Relaxed structures from a DFT study of the gas-phase protolysis MoCl5 + CH3OH → Mo(CH3O)Cl4 + HCl

They can include metastable forms and fragments. Learned potentials proposed many of the starting structures.

A free molecule (1 C, 4 Cl, 3 H, 1 Mo and 1 O atoms, doublet), relaxed in ωB97X-D3(BJ):
10
pbc="F F F"
Mo -0.053 -1.123 0.562
C -0.084 1.622 -0.77
H -0.675 1.712 -1.691
H -0.252 2.487 -0.113
H 0.987 1.5 -0.997
O -0.518 0.453 -0.08
Cl -2.119 -1.698 1.374
Cl 0.741 -1.235 2.658
Cl -0.15 -2.912 -0.787
Cl 2.123 -0.805 -0.156

The reactants' complex (1 C, 5 Cl, 4 H, 1 Mo and 1 O atoms, doublet), relaxed in ωB97X-D3(BJ):
12
pbc="F F F"
Mo 0.597 -1.022 -0.937
Cl 0.794 0.977 -2.001
Cl 2.139 -0.285 0.59
Cl -0.126 -2.546 0.634
Cl -1.335 -1.386 -2.087
Cl 1.919 -2.295 -2.112
C -0.524 1.447 1.047
H 0.003 2.106 0.348
H -1.465 1.918 1.367
H 0.121 1.232 1.911
O -0.834 0.239 0.33
H -1.29 -0.386 0.911
